Relaxed point defects in InAlSe3 (P61)

Each is one defect in a periodic cell, named by the atoms that it adds and removes. Nearby atoms may have rearranged, and its site needn't be the most stable one. Unless it was free, the lattice is the bulk crystal's, which may come from another functional.

One interstitial Al atom (Al19In18Se54, charge +3), relaxed in r2SCAN+rVV10:
91
Lattice="10.5125 6.0694 0 0 12.1387 0 0 0 18.7241" pbc="T T T"
Se 1.311 1.987 0.044
Se 4.538 4.335 0.123
Se 1.065 10.471 0.144
Se 8.116 10.35 0.18
Se 0.922 5.965 0.317
Se 8 5.96 0.367
Se 4.49 11.982 0.38
Al 1.13 2.083 2.416
Al 4.608 4.043 2.496
Al 0.975 10.089 2.499
Al 8.103 10.149 2.577
Se 2.535 8.331 2.813
Se 6.108 14.397 2.793
In 1.092 6.175 3.081
In 4.859 12.145 3.131
In 8.11 5.979 3.175
Se 5.443 6.145 3.278
Se 9.472 8.314 3.345
Se 2.055 12.164 3.343
Se 8.962 12.259 3.281
Se 5.937 9.783 3.438
Se 9.371 15.873 3.448
Se 2.408 3.817 3.466
Al 5.673 5.942 5.706
Al 9.219 12.081 5.71
Se 8.012 6.307 5.949
Se 1.061 6.395 5.887
Al 2.299 12.11 5.858
Se 4.646 12.422 5.886
In 5.842 10.108 6.289
In 9.338 16.226 6.322
Se 0.956 1.858 6.442
Se 4.415 7.863 6.413
Se 7.93 13.972 6.432
Se 1.438 10.016 6.514
Se 4.802 3.91 6.563
In 2.225 4.201 6.605
Se 8.439 10.03 6.576
Al 4.724 7.959 8.818
Al 8.23 14.052 8.839
Al 1.173 1.87 8.863
Se 5.54 10.182 9.079
Se 9.078 16.261 9.102
Se 2.005 4.087 9.262
In 4.647 3.998 9.436
Se 9.375 7.74 9.445
In 1.157 10.036 9.367
In 8.139 10.122 9.382
Se 2.449 7.724 9.545
Se 6.061 6.182 9.65
Se 2.587 12.232 9.557
Se 5.948 13.824 9.552
Se 9.585 12.286 9.664
Al 9.435 8.026 11.827
Al 2.505 8.054 11.945
Al 6.009 14.137 11.948
Se 1.023 9.902 12.212
Se 8.025 9.897 12.202
Se 4.525 3.83 12.262
In 2.446 12.058 12.351
Se 1.21 2.278 12.462
In 5.875 6.054 12.461
In 9.395 12.114 12.469
Se 8.549 5.929 12.586
Se 1.544 5.97 12.691
Se 5.065 12.031 12.665
Se 4.695 8.37 12.783
Se 8.204 14.434 12.776
Al 8.276 6.118 14.964
In 1.213 2.083 15.058
Al 1.226 6.183 15.072
Al 4.739 12.268 15.052
Se 5.97 5.797 15.328
Se 9.425 11.858 15.328
Se 2.393 11.96 15.335
In 8.204 14.155 15.546
In 4.709 8.072 15.564
Se 9.157 8.258 15.659
Se 2.482 4.223 15.843
Se 6.035 10.376 15.819
Se 9.598 16.435 15.775
Se 2.108 8.213 15.919
Se 5.601 14.308 15.89
Al 2.242 4.186 18.23
Al 5.772 10.189 18.205
Al 9.294 16.292 18.16
In 9.197 8.074 18.251
Se 4.987 7.976 18.449
Se 8.486 14.084 18.416
In 5.893 14.159 18.641
In 2.397 8.137 18.687

One interstitial Al atom (Al19In18Se54, charge +2, atomic moments summing to 0.6 μB), relaxed in r2SCAN+rVV10:
91
Lattice="10.5125 6.0694 0 0 12.1387 0 0 0 18.7241" pbc="T T T"
Se 1.545 2.004 0.02
Se 4.63 4.376 0.109
Se 8.092 10.431 0.148
Se 0.984 10.476 0.152
Se 0.971 5.96 0.311
Se 7.77 5.749 0.367
Se 4.436 11.985 0.36
Al 1.179 2.116 2.34
Al 4.638 4.057 2.476
Al 0.956 10.097 2.508
Al 8.112 10.191 2.512
Se 2.542 8.364 2.818
Se 6.108 14.384 2.791
In 8.085 5.962 3.081
In 1.129 6.182 3.065
In 4.837 12.138 3.097
Se 9.485 8.314 3.219
Se 5.418 6.154 3.3
Se 2.038 12.178 3.335
Se 9.002 12.273 3.279
Se 5.961 9.797 3.427
Se 2.44 3.822 3.459
Se 9.368 15.861 3.474
Al 5.696 5.953 5.708
Al 9.247 12.079 5.7
Al 2.299 12.115 5.834
Se 8.029 6.327 5.92
Se 1.088 6.394 5.892
Se 4.645 12.423 5.874
In 5.86 10.117 6.259
In 9.335 16.24 6.299
Se 0.959 1.864 6.439
Se 4.43 7.874 6.414
Se 7.95 13.962 6.437
Se 1.439 10.034 6.527
Se 4.832 3.917 6.577
In 2.25 4.193 6.581
Se 8.46 10.028 6.563
Al 4.733 7.976 8.816
Al 8.243 14.053 8.839
Al 1.181 1.878 8.863
Se 5.551 10.198 9.057
Se 9.068 16.27 9.098
Se 2.017 4.093 9.249
In 4.661 4.006 9.433
In 1.149 10.055 9.37
In 8.149 10.117 9.369
Se 2.456 7.748 9.543
Se 9.39 7.742 9.466
Se 5.958 13.826 9.549
Se 2.58 12.244 9.59
Se 6.061 6.201 9.667
Se 9.593 12.284 9.663
Al 9.429 8.027 11.859
Al 2.499 8.059 11.947
Al 6.001 14.128 11.948
Se 4.525 3.831 12.248
Se 1.011 9.903 12.212
Se 8.007 9.899 12.183
In 2.408 12.079 12.401
Se 1.186 2.295 12.53
In 5.871 6.058 12.484
In 9.396 12.102 12.473
Se 8.542 5.928 12.607
Se 1.548 5.971 12.684
Se 5.036 12.033 12.661
Se 4.684 8.373 12.788
Se 8.193 14.415 12.779
Al 8.274 6.128 14.999
In 1.14 2.084 15.149
Al 1.237 6.167 15.074
Al 4.718 12.263 15.053
Se 5.951 5.798 15.324
Se 9.433 11.831 15.306
Se 2.372 11.959 15.336
In 4.704 8.078 15.59
In 8.19 14.117 15.559
Se 9.121 8.232 15.74
Se 2.504 4.219 15.825
Se 6.022 10.384 15.814
Se 9.553 16.402 15.802
Se 2.093 8.218 15.903
Se 5.586 14.301 15.878
Al 2.337 4.194 18.23
Al 5.789 10.227 18.216
Al 9.204 16.228 18.191
Se 4.964 8.015 18.449
Se 8.476 13.983 18.4
In 9.217 7.958 18.469
In 5.884 14.146 18.644
In 2.374 8.174 18.68

One interstitial In atom (Al18In19Se54, charge +3), relaxed in r2SCAN+rVV10:
91
Lattice="10.5125 6.0694 0 0 12.1387 0 0 0 18.7241" pbc="T T T"
Se 4.532 4.339 0.118
Se 8.099 10.363 0.174
Se 1.081 10.456 0.161
Se 0.914 5.934 0.298
Se 8.025 5.981 0.365
Se 4.485 12.009 0.384
In 1.124 2.055 2.382
Al 4.641 4.079 2.491
Al 0.972 10.028 2.507
Al 8.044 10.167 2.567
Se 2.547 8.289 2.809
Se 6.123 14.42 2.8
In 1.075 6.175 3.079
In 8.118 5.975 3.19
In 4.873 12.173 3.154
Se 5.473 6.174 3.285
Se 8.954 12.26 3.28
Se 5.887 9.799 3.441
Se 2.131 12.014 3.408
Se 2.484 3.918 3.539
Se 9.329 8.346 3.452
Se 9.366 15.862 3.466
Al 5.686 5.945 5.72
Al 9.201 12.077 5.714
Se 1.037 6.385 5.903
Al 2.322 12.091 5.923
Se 4.661 12.434 5.937
Se 8.015 6.293 5.991
In 5.842 10.117 6.306
In 9.343 16.219 6.345
Se 0.962 1.851 6.43
Se 4.423 7.867 6.415
Se 7.924 13.976 6.434
Se 1.446 9.995 6.55
Se 4.809 3.914 6.57
In 2.23 4.208 6.627
Se 8.437 10.023 6.587
Al 4.72 7.95 8.821
Al 8.22 14.043 8.842
Al 1.166 1.868 8.854
Se 5.53 10.17 9.094
Se 9.072 16.247 9.125
Se 1.999 4.078 9.286
In 4.646 3.994 9.435
Se 9.372 7.729 9.437
In 1.15 10.022 9.384
In 8.13 10.11 9.388
Se 2.448 7.71 9.552
Se 2.575 12.227 9.555
Se 5.94 13.815 9.558
Se 6.062 6.178 9.654
Se 9.575 12.276 9.663
Al 9.436 8.016 11.816
Al 2.508 8.051 11.946
Al 6.007 14.137 11.951
Se 1.032 9.902 12.223
Se 8.028 9.887 12.203
Se 4.517 3.827 12.256
In 2.453 12.06 12.348
Se 1.215 2.279 12.432
In 5.876 6.048 12.454
In 9.395 12.11 12.462
Se 8.551 5.917 12.569
Se 1.543 5.969 12.679
Se 5.07 12.03 12.669
Se 4.698 8.365 12.782
Se 8.205 14.429 12.774
Al 8.285 6.117 14.943
In 1.215 2.105 15.03
Al 1.233 6.199 15.055
Al 4.74 12.282 15.054
Se 5.981 5.802 15.326
Se 9.435 11.867 15.326
Se 2.394 11.979 15.33
In 8.211 14.162 15.546
In 4.713 8.075 15.561
Se 9.14 8.283 15.589
Se 2.511 4.246 15.789
Se 6.025 10.386 15.821
Se 9.609 16.443 15.776
Se 2.109 8.226 15.914
Se 5.607 14.323 15.887
Al 2.246 4.186 18.168
In 9.175 8.098 18.178
Al 5.749 10.209 18.205
Al 9.307 16.309 18.162
Se 4.981 7.987 18.448
Se 8.491 14.103 18.419
Se 1.315 1.962 18.55
In 5.898 14.172 18.637
In 2.388 8.11 18.676

One interstitial In atom (Al18In19Se54, charge +1), relaxed in r2SCAN+rVV10:
91
Lattice="10.5125 6.0694 0 0 12.1387 0 0 0 18.7241" pbc="T T T"
In 5.839 14.143 -0.002
Se 7.995 10.428 0.14
Se 4.449 4.279 0.194
Se 1.011 10.419 0.233
Se 0.916 5.833 0.319
Se 7.882 5.89 0.284
Se 4.406 11.972 0.424
In 2.02 1.921 1.884
Al 8.131 10.104 2.533
Al 4.611 4.088 2.604
Al 0.986 9.959 2.592
Se 9.648 8.25 2.666
Se 2.553 8.207 2.808
Se 6.036 14.349 2.851
In 8.236 6.054 3.09
In 1.135 6.096 3.184
In 4.799 12.061 3.21
Se 5.583 6.157 3.298
Se 9.015 12.2 3.304
Se 5.99 9.755 3.474
Se 9.335 15.846 3.474
Se 2.125 11.844 3.581
Se 2.538 3.987 3.773
Al 5.831 5.993 5.718
Al 9.24 12.076 5.738
Se 8.169 6.401 5.903
Se 1.028 6.464 6.029
Al 2.366 12.053 5.995
Se 4.707 12.43 6.006
In 5.891 10.114 6.301
In 9.35 16.237 6.295
Se 1.05 1.865 6.444
Se 4.488 7.862 6.43
Se 7.93 13.97 6.427
In 2.351 4.262 6.546
Se 8.487 9.998 6.567
Se 4.969 3.988 6.659
Se 1.445 9.98 6.65
Al 4.739 7.989 8.841
Al 8.211 14.061 8.83
Al 1.209 1.919 8.851
Se 5.563 10.203 9.099
Se 9.023 16.278 9.089
Se 2.056 4.127 9.231
In 4.695 4.042 9.449
In 1.113 10.062 9.393
In 8.162 10.114 9.376
Se 2.466 7.754 9.547
Se 9.418 7.756 9.476
Se 2.565 12.261 9.611
Se 5.941 13.836 9.568
Se 6.08 6.245 9.717
Se 9.563 12.306 9.678
Al 9.414 8.038 11.871
Al 2.467 8.092 11.932
Al 5.984 14.151 11.964
Se 4.499 3.846 12.245
Se 0.975 9.928 12.177
Se 7.98 9.905 12.188
In 2.385 12.122 12.405
In 5.833 6.08 12.505
In 9.336 12.127 12.485
Se 1.141 2.338 12.56
Se 8.504 5.942 12.617
Se 1.48 6.027 12.645
Se 5.041 12.054 12.651
Se 4.636 8.389 12.822
Se 8.165 14.448 12.815
Al 8.198 6.137 15.009
Al 1.219 6.237 15.034
Al 4.661 12.257 15.034
In 1.044 2.149 15.215
Se 2.322 11.939 15.171
Se 5.883 5.766 15.323
Se 9.421 11.858 15.324
Se 2.593 4.369 15.629
In 4.644 8.057 15.606
In 8.151 14.13 15.604
Se 8.905 8.272 15.696
Se 5.94 10.379 15.828
Se 9.535 16.423 15.788
Se 2.038 8.277 15.923
Se 5.544 14.266 15.942
Se 1.259 1.971 17.895
Al 2.227 4.172 17.981
Al 5.683 10.191 18.215
Al 9.246 16.277 18.176
In 9.173 8.097 18.43
Se 8.44 14.058 18.444
Se 4.907 7.964 18.457
In 2.299 8.054 18.688

One interstitial In atom (Al18In19Se54, charge +2, atomic moments summing to 0.6 μB), loosely relaxed in r2SCAN+rVV10:
91
Lattice="10.5125 6.0694 0 0 12.1387 0 0 0 18.7241" pbc="T T T"
Se 4.502 4.311 0.145
Se 8.074 10.371 0.192
Se 1.062 10.461 0.184
Se 0.928 5.913 0.297
Se 8.017 6 0.357
Se 4.46 12.01 0.374
In 1.186 2.065 2.174
Al 4.627 4.083 2.528
Al 0.987 10.036 2.541
Al 8.058 10.136 2.589
Se 2.531 8.263 2.812
Se 6.094 14.4 2.812
In 1.111 6.126 3.113
In 8.153 6.039 3.189
In 4.812 12.17 3.168
Se 5.512 6.172 3.291
Se 8.98 12.237 3.288
Se 9.381 8.35 3.43
Se 5.884 9.823 3.449
Se 2.115 12.007 3.448
Se 9.36 15.895 3.471
Se 2.501 3.913 3.601
Al 5.708 5.947 5.725
Al 9.221 12.074 5.722
Al 2.332 12.072 5.92
Se 8.03 6.297 6.024
Se 1.04 6.412 5.954
Se 4.666 12.448 5.973
In 5.839 10.12 6.292
In 9.338 16.214 6.343
Se 4.425 7.863 6.414
Se 7.924 13.963 6.436
Se 0.984 1.837 6.456
Se 4.836 3.922 6.598
In 2.246 4.201 6.574
Se 1.438 9.989 6.58
Se 8.434 10.028 6.597
Al 4.724 7.957 8.818
Al 8.228 14.035 8.841
Al 1.189 1.87 8.873
Se 5.54 10.173 9.094
Se 9.056 16.242 9.13
Se 2.018 4.085 9.253
In 4.658 3.998 9.433
In 1.139 10.038 9.388
In 8.139 10.101 9.392
Se 2.453 7.729 9.54
Se 9.398 7.734 9.474
Se 2.578 12.231 9.606
Se 5.95 13.816 9.554
Se 6.064 6.19 9.66
Se 9.578 12.271 9.672
Al 9.454 8.015 11.862
Al 2.5 8.061 11.933
Al 6.011 14.131 11.95
Se 4.521 3.822 12.248
Se 1.02 9.901 12.207
Se 8.023 9.885 12.202
In 2.437 12.073 12.414
In 5.855 6.056 12.453
In 9.386 12.105 12.475
Se 1.192 2.271 12.575
Se 8.525 5.906 12.561
Se 5.085 12.023 12.646
Se 1.533 5.984 12.656
Se 4.684 8.374 12.787
Se 8.203 14.426 12.787
Al 8.239 6.114 14.936
Al 1.262 6.216 15.039
Al 4.76 12.239 15.032
In 1.209 2.077 15.241
Se 5.937 5.779 15.318
Se 2.428 11.891 15.261
Se 9.463 11.87 15.336
Se 9.026 8.286 15.531
In 4.707 8.071 15.577
In 8.217 14.156 15.566
Se 2.609 4.327 15.7
Se 6.056 10.366 15.825
Se 9.592 16.458 15.778
Se 2.102 8.258 15.905
Se 5.609 14.284 15.887
Al 2.247 4.205 18.055
In 9.119 8.123 18.109
Se 1.27 1.977 18.177
Al 5.737 10.213 18.208
Al 9.293 16.326 18.165
Se 8.485 14.112 18.427
Se 4.965 7.988 18.453
In 2.364 8.111 18.675
In 5.885 14.17 18.652

Se in place of one Al atom (Al17In18Se55, charge +3), loosely relaxed in r2SCAN+rVV10:
90
Lattice="10.5125 6.0694 0 0 12.1387 0 0 0 18.7241" pbc="T T T"
In 2.354 8.1 0.062
In 5.81 14.166 0.125
Se 4.499 4.341 0.178
Se 8.093 10.378 0.191
Se 1.101 10.462 0.213
Se 0.889 5.929 0.288
Se 7.951 6.019 0.256
Se 4.453 11.952 0.344
In 9.457 8.123 0.358
Al 4.472 4.079 2.591
Al 1.042 10.151 2.613
Al 8.007 10.161 2.618
Se 2.501 8.284 2.866
Se 5.954 14.382 2.904
Se 9.49 8.307 3.011
In 1.097 6.104 3.126
In 8.1 6.066 3.15
In 4.627 12.146 3.179
Se 5.449 6.177 3.276
Se 1.97 12.25 3.328
Se 8.949 12.254 3.304
Se 2.269 3.776 3.399
Se 9.339 15.915 3.397
Se 5.828 9.83 3.461
Al 5.731 5.974 5.673
Al 2.244 12.035 5.723
Al 9.249 12.072 5.696
Se 8.051 6.34 5.985
Se 1.054 6.374 5.969
Se 4.571 12.407 6.012
In 2.253 4.066 6.175
In 5.808 10.123 6.25
In 9.337 16.215 6.185
Se 4.882 3.894 6.447
Se 7.924 13.956 6.41
Se 0.911 1.763 6.485
Se 4.453 7.844 6.48
Se 1.422 9.961 6.518
Se 8.441 9.985 6.523
Al 8.238 14.153 8.774
Al 1.334 1.949 8.854
Al 4.777 7.967 8.866
Se 2.052 4.195 9.027
In 4.644 4.05 9.144
Se 5.62 10.176 9.144
Se 9.104 16.324 9.053
In 8.207 10.087 9.231
In 1.194 10.106 9.291
Se 5.976 13.924 9.533
Se 2.489 7.801 9.564
Se 9.541 7.778 9.614
Se 2.703 12.278 9.595
Se 9.544 12.355 9.675
Se 6.009 6.16 9.825
Al 2.553 8.192 11.934
Al 5.879 14.201 11.907
Se 8.123 9.923 12.143
Se 4.151 3.639 12.182
Se 9.55 8.007 12.164
Se 1.067 10.026 12.161
In 2.577 12.17 12.322
In 9.504 12.312 12.33
Se 1.408 2.552 12.475
Se 8.234 5.034 12.521
In 5.537 5.825 12.614
Se 5.353 11.99 12.649
Se 1.582 6.101 12.654
Se 4.731 8.312 12.867
Se 7.995 14.797 12.957
Al 8.248 5.841 14.911
Al 1.222 6.254 15.042
Se 9.153 8.037 15.102
Se 2.529 11.929 15.076
Se 9.324 11.996 15.052
Al 4.903 12.207 15.054
Se 5.909 5.705 15.345
In 1.222 2.003 15.507
In 4.691 8.032 15.68
Se 2.476 4.323 15.751
Se 6.114 10.29 15.832
Se 2.086 8.245 15.95
Se 9.672 16.333 15.872
In 8.192 14.153 15.981
Se 5.602 14.267 15.979
Al 2.222 4.167 18.163
Al 5.787 10.179 18.229
Se 1.383 1.909 18.271
Al 9.329 16.354 18.289
Se 4.95 7.968 18.47
Se 8.454 14.139 18.634

Se in place of one Al atom (Al17In18Se55, charge +1), relaxed in r2SCAN+rVV10:
90
Lattice="10.5125 6.0694 0 0 12.1387 0 0 0 18.7241" pbc="T T T"
In 2.342 8.101 0.028
In 5.848 14.16 0.026
Se 8.047 10.42 0.142
Se 4.52 4.326 0.196
Se 7.92 5.944 0.225
Se 1.053 10.436 0.196
Se 0.919 5.91 0.317
Se 4.429 11.976 0.315
Al 4.507 4.027 2.598
Al 1.02 10.131 2.594
Al 8.039 10.109 2.556
Se 9.524 8.269 2.798
Se 2.496 8.281 2.857
Se 6.004 14.338 2.858
In 1.134 6.07 3.134
In 8.13 6.081 3.074
In 4.636 12.132 3.139
Se 5.471 6.128 3.278
Se 1.972 12.222 3.324
Se 8.985 12.193 3.303
Se 5.861 9.827 3.443
Se 9.327 15.908 3.398
Se 2.315 3.746 3.454
Al 5.747 5.959 5.679
Al 2.234 12.033 5.727
Al 9.252 12.039 5.707
Se 8.072 6.356 5.935
Se 1.06 6.35 5.977
Se 4.567 12.408 5.974
In 2.288 4.062 6.242
In 5.808 10.123 6.241
In 9.328 16.217 6.193
Se 4.443 7.844 6.43
Se 7.945 13.938 6.414
Se 0.895 1.769 6.51
Se 4.898 3.914 6.536
Se 1.415 9.965 6.529
Se 8.428 9.977 6.579
Al 4.75 7.957 8.824
Al 8.249 14.112 8.802
Al 1.295 1.93 8.889
Se 9.074 16.322 9.048
Se 2.052 4.156 9.094
Se 5.548 10.185 9.093
In 4.652 4.026 9.325
In 1.154 10.085 9.33
In 8.14 10.212 9.319
Se 2.469 7.778 9.546
Se 5.978 13.865 9.539
Se 2.623 12.263 9.631
Se 6.054 6.189 9.707
Se 9.478 7.842 9.71
Se 9.599 12.354 9.667
Al 2.509 8.112 11.937
Al 5.99 14.151 11.938
Se 4.408 3.764 12.216
Se 9.541 8.148 12.182
Se 1.02 9.954 12.174
Se 7.934 10.099 12.164
In 2.457 12.123 12.403
In 5.788 5.961 12.547
In 9.385 12.276 12.477
Se 1.459 2.483 12.606
Se 8.405 5.66 12.564
Se 5.133 12.011 12.633
Se 1.511 6.045 12.666
Se 4.686 8.32 12.833
Se 8.15 14.534 12.821
Al 8.282 6.035 14.95
Al 4.808 12.203 15.04
Al 1.231 6.199 15.07
Se 2.453 11.883 15.203
Se 9.418 11.854 15.298
Se 5.955 5.743 15.364
In 1.25 2.024 15.55
In 4.692 8.013 15.647
Se 9.148 8.163 15.601
In 8.196 14.13 15.666
Se 2.563 4.315 15.775
Se 6.066 10.3 15.795
Se 9.628 16.367 15.792
Se 2.092 8.223 15.936
Se 5.591 14.251 15.921
Al 2.248 4.151 18.174
Al 5.749 10.201 18.187
Al 9.292 16.301 18.183
Se 1.407 1.924 18.356
Se 4.944 7.987 18.476
Se 8.451 14.092 18.474
In 9.341 8.115 18.682

Se in place of one Al atom (Al17In18Se55, charge +2, atomic moments summing to 0.6 μB), loosely relaxed in r2SCAN+rVV10:
90
Lattice="10.5125 6.0694 0 0 12.1387 0 0 0 18.7241" pbc="T T T"
In 2.353 8.106 0.044
In 5.838 14.162 0.069
Se 4.515 4.332 0.184
Se 8.094 10.376 0.193
Se 1.087 10.459 0.209
Se 0.907 5.924 0.297
Se 7.967 6.023 0.259
Se 4.463 11.956 0.331
In 9.477 8.127 0.353
Al 4.485 4.046 2.59
Al 1.027 10.141 2.605
Al 8.005 10.153 2.615
Se 2.493 8.28 2.86
Se 5.98 14.358 2.879
Se 9.49 8.301 3.01
In 1.113 6.082 3.129
In 8.099 6.057 3.149
In 4.628 12.14 3.163
Se 5.447 6.148 3.28
Se 1.968 12.234 3.327
Se 8.962 12.238 3.305
Se 2.284 3.753 3.409
Se 9.332 15.906 3.407
Se 5.827 9.825 3.46
Al 5.711 5.952 5.682
Al 2.231 12.025 5.727
Al 9.244 12.048 5.704
Se 1.053 6.349 5.965
Se 8.034 6.321 5.979
Se 4.562 12.396 5.995
In 2.25 4.041 6.203
In 9.324 16.198 6.209
In 5.805 10.114 6.262
Se 7.923 13.932 6.417
Se 0.889 1.75 6.492
Se 4.871 3.878 6.473
Se 4.431 7.838 6.454
Se 1.411 9.95 6.519
Se 8.43 9.973 6.543
Al 4.748 7.946 8.845
Al 8.236 14.107 8.794
Al 1.268 1.927 8.88
Se 2.034 4.161 9.045
Se 5.595 10.155 9.124
Se 9.084 16.299 9.057
In 4.626 4.009 9.21
In 1.172 10.091 9.309
In 8.192 10.093 9.284
Se 5.966 13.879 9.537
Se 2.463 7.779 9.554
Se 2.658 12.267 9.591
Se 9.495 7.783 9.697
Se 9.55 12.326 9.689
Se 6.005 6.145 9.753
Al 2.52 8.146 11.934
Al 5.943 14.164 11.926
Se 4.266 3.684 12.199
Se 1.053 10.001 12.171
Se 8.022 10.001 12.175
Se 9.516 8.08 12.288
In 2.539 12.149 12.337
In 9.395 12.341 12.421
Se 1.468 2.536 12.514
Se 8.335 5.424 12.501
In 5.671 5.883 12.582
Se 5.256 11.975 12.634
Se 1.508 6.085 12.661
Se 4.702 8.306 12.845
Se 8.084 14.66 12.868
Al 8.282 5.958 14.882
Al 4.873 12.204 15.042
Al 1.231 6.252 15.057
Se 9.195 8.158 15.137
Se 2.506 11.924 15.131
Se 9.38 11.942 15.209
In 1.289 2.065 15.431
Se 5.959 5.738 15.362
In 4.696 8.029 15.658
Se 2.558 4.361 15.755
Se 6.104 10.295 15.821
In 8.203 14.189 15.798
Se 9.669 16.397 15.833
Se 2.097 8.26 15.944
Se 5.603 14.266 15.943
Se 1.39 1.926 18.245
Al 2.243 4.172 18.155
Al 5.789 10.177 18.217
Al 9.321 16.355 18.237
Se 4.951 7.972 18.473
Se 8.458 14.143 18.532

Se in place of one In atom (Al18In17Se55, charge +1), relaxed in r2SCAN+rVV10:
90
Lattice="10.5125 6.0694 0 0 12.1387 0 0 0 18.7241" pbc="T T T"
In 2.395 8.133 0.004
Se 9.332 8.107 0.021
Se 8.12 10.482 0.132
Se 4.521 4.322 0.184
Se 1.061 10.443 0.173
Se 7.935 5.849 0.264
Se 0.936 5.971 0.326
Se 4.478 11.96 0.324
Al 4.53 4.039 2.593
Al 1.054 10.134 2.576
Al 8.042 10.18 2.555
Se 9.499 8.256 2.674
Se 2.55 8.304 2.832
Se 6.032 14.352 2.825
In 8.135 5.999 3.099
In 1.183 6.1 3.143
In 4.676 12.144 3.154
Se 5.489 6.144 3.268
Se 2.008 12.222 3.291
Se 9.021 12.226 3.287
Se 2.342 3.768 3.44
Se 5.884 9.825 3.413
Se 9.384 15.871 3.418
Al 5.765 5.986 5.68
Al 2.265 12.043 5.697
Al 9.265 12.052 5.7
Se 8.111 6.367 5.88
Se 1.081 6.365 5.955
Se 4.598 12.418 5.954
In 9.344 16.212 6.244
In 2.337 4.086 6.253
In 5.841 10.139 6.254
Se 0.961 1.798 6.418
Se 4.458 7.868 6.416
Se 7.951 13.94 6.412
Se 4.943 3.94 6.54
Se 1.431 9.997 6.542
Se 8.444 9.991 6.526
Al 1.233 1.921 8.82
Al 4.74 7.986 8.822
Al 8.235 14.057 8.813
Se 2.059 4.135 9.076
Se 5.564 10.202 9.079
Se 9.061 16.275 9.068
In 4.658 4.032 9.364
In 1.147 10.102 9.364
In 8.158 10.1 9.362
Se 2.456 7.784 9.542
Se 9.462 7.781 9.545
Se 5.953 13.845 9.532
Se 6.079 6.218 9.666
Se 2.561 12.29 9.676
Se 9.578 12.286 9.65
Al 2.474 8.084 11.941
Al 9.466 8.092 11.941
Al 5.966 14.147 11.932
Se 4.488 3.851 12.203
Se 0.985 9.92 12.21
Se 7.99 9.931 12.208
In 5.858 6.055 12.473
In 2.342 12.13 12.479
In 9.371 12.132 12.456
Se 1.52 5.99 12.657
Se 8.519 6.012 12.695
Se 4.998 12.062 12.66
Se 1.138 2.309 12.81
Se 4.663 8.368 12.794
Se 8.155 14.435 12.787
Al 8.229 6.127 15.1
Al 1.24 6.167 15.053
Al 4.738 12.244 15.058
Se 5.906 5.762 15.33
Se 9.433 11.842 15.31
Se 2.412 11.87 15.365
In 1.169 2.002 15.564
In 4.683 8.057 15.577
In 8.177 14.116 15.57
Se 2.54 4.261 15.806
Se 6.058 10.348 15.761
Se 9.575 16.387 15.774
Se 2.088 8.203 15.921
Se 5.583 14.282 15.913
Se 9.075 8.192 15.993
Al 5.784 10.205 18.143
Al 2.233 4.206 18.192
Al 9.314 16.222 18.164
Se 4.995 7.993 18.425
Se 8.451 14.024 18.442
Se 1.358 1.972 18.518
In 5.859 14.162 18.714

Al in place of one Se atom (Al19In18Se53, charge +1), loosely relaxed in r2SCAN+rVV10:
90
Lattice="10.5125 6.0694 0 0 12.1387 0 0 0 18.7241" pbc="T T T"
In 2.35 8.19 0.038
In 5.795 14.154 0.047
Se 4.349 4.264 0.232
Se 7.843 5.92 0.238
Se 8.106 10.341 0.205
Se 0.977 10.473 0.184
Se 1.025 2.046 0.331
Se 0.88 6.053 0.438
Se 4.418 11.908 0.417
Al 0.114 2.39 2.646
Al 4.494 4.031 2.628
Al 0.95 10.214 2.597
Al 8.605 10.176 2.658
Se 5.996 14.343 2.845
Se 2.605 8.502 2.862
In 4.862 11.999 3.106
In 1.189 6.336 3.246
In 8.614 6.396 3.195
Se 5.549 6.062 3.255
Se 1.903 12.359 3.293
Se 9.053 12.455 3.321
Se 6.317 9.753 3.419
Se 9.3 15.934 3.422
Se 2.208 3.851 3.523
Al 5.769 5.92 5.616
Al 2.25 12.041 5.671
Al 9.277 12.155 5.716
Se 4.622 12.253 5.791
Se 8.048 6.385 6.064
Se 1.101 6.455 6.051
In 5.968 9.998 6.143
In 9.302 16.245 6.176
Se 0.986 1.805 6.431
In 2.269 4.155 6.414
Se 4.466 7.824 6.373
Se 4.863 3.901 6.543
Se 1.396 10.003 6.501
Se 8.571 10.051 6.538
Se 7.908 13.976 6.462
Al 1.214 1.871 8.833
Al 4.768 7.971 8.766
Al 8.246 14.082 8.85
Se 5.618 10.183 8.981
Se 9.077 16.281 9.095
Se 2.031 4.087 9.168
In 1.145 10.037 9.313
In 8.203 10.121 9.327
In 4.657 4.005 9.359
Se 9.42 7.742 9.456
Se 2.498 7.757 9.551
Se 2.593 12.22 9.576
Se 5.959 13.829 9.563
Se 6.063 6.194 9.667
Se 9.593 12.315 9.701
Al 9.43 8.028 11.838
Al 2.49 8.057 11.956
Al 5.958 14.146 11.956
Se 4.477 3.84 12.221
Se 0.991 9.89 12.204
Se 8.004 9.895 12.166
In 2.4 12.052 12.351
Se 1.194 2.281 12.514
In 5.839 6.058 12.452
In 9.354 12.121 12.492
Se 8.52 5.928 12.57
Se 1.511 5.977 12.726
Se 5.015 12.044 12.704
Se 4.664 8.371 12.825
Se 8.132 14.423 12.832
Al 8.245 6.066 14.96
In 1.16 2.06 15.117
Al 1.174 6.166 15.118
Al 4.682 12.248 15.1
Se 5.926 5.751 15.294
Se 9.365 11.845 15.335
Se 2.336 11.934 15.366
In 4.669 8.03 15.626
Se 9.092 8.227 15.606
In 8.115 14.127 15.626
Se 9.569 16.379 15.755
Se 2.067 8.189 15.949
Se 5.978 10.353 15.865
Se 2.359 4.197 15.979
Se 5.511 14.28 15.967
In 9.057 8.033 18.203
Al 9.217 16.316 18.153
Al 5.784 10.16 18.279
Al 2.033 4.15 18.387
Se 8.393 14.094 18.432
Se 4.938 7.948 18.459
